Relaxed crystal structures

Lu24Cu7MnO48 (P-1), relaxed in r2SCAN+U:
{"group": "P-1", "cell": {"a": 9.994, "b": 10.243, "c": 10.671, "alpha": 88.72, "beta": 89.81, "gamma": 63.55}, "sites": [["Lu", "1a", 0, 0, 0], ["Lu", "1e", 0.5, 0.5, 0], ["Lu", "2i", 0.0377, 0.5014, 0.2685], ["Lu", "2i", 0.0887, 0.6246, 0.983], ["Lu", "2i", 0.1311, 0.1244, 0.2468], ["Lu", "2i", 0.1559, 0.6297, 0.5191], ["Lu", "2i", 0.2162, 0.7492, 0.2324], ["Lu", "2i", 0.2524, 0.2501, 0.4997], ["Lu", "2i", 0.2833, 0.7506, 0.7683], ["Lu", "2i", 0.338, 0.875, 0.4803], ["Lu", "2i", 0.367, 0.377, 0.7541], ["Lu", "2i", 0.4111, 0.8754, 0.0175], ["Lu", "2i", 0.4626, 0.9992, 0.7317], ["Cu", "1b", 0, 0, 0.5], ["Cu", "2i", 0.1246, 0.1245, 0.7495], ["Cu", "2i", 0.25, 0.2499, 0.9999], ["Cu", "2i", 0.376, 0.3757, 0.2506], ["Mn", "1h", 0.5, 0.5, 0.5], ["O", "2i", 0.0042, 0.8163, 0.1169], ["O", "2i", 0.0206, 0.7176, 0.3418], ["O", "2i", 0.0514, 0.3052, 0.3807], ["O", "2i", 0.074, 0.8187, 0.8671], ["O", "2i", 0.1078, 0.4084, 0.9063], ["O", "2i", 0.1202, 0.312, 0.1322], ["O", "2i", 0.1281, 0.9456, 0.3654], ["O", "2i", 0.1464, 0.8417, 0.5902], ["O", "2i", 0.1694, 0.4318, 0.6312], ["O", "2i", 0.203, 0.9421, 0.1161], ["O", "2i", 0.2307, 0.534, 0.1591], ["O", "2i", 0.2479, 0.4355, 0.385], ["O", "2i", 0.2544, 0.0668, 0.616], ["O", "2i", 0.2696, 0.9658, 0.841], ["O", "2i", 0.2967, 0.5583, 0.8858], ["O", "2i", 0.3299, 0.0682, 0.368], ["O", "2i", 0.352, 0.6607, 0.4073], ["O", "2i", 0.3649, 0.5586, 0.6353], ["O", "2i", 0.3797, 0.1882, 0.8677], ["O", "2i", 0.3926, 0.0918, 0.0933], ["O", "2i", 0.4262, 0.6811, 0.133], ["O", "2i", 0.4515, 0.1958, 0.6196], ["O", "2i", 0.4794, 0.7814, 0.6564], ["O", "2i", 0.4948, 0.6842, 0.8827]]}
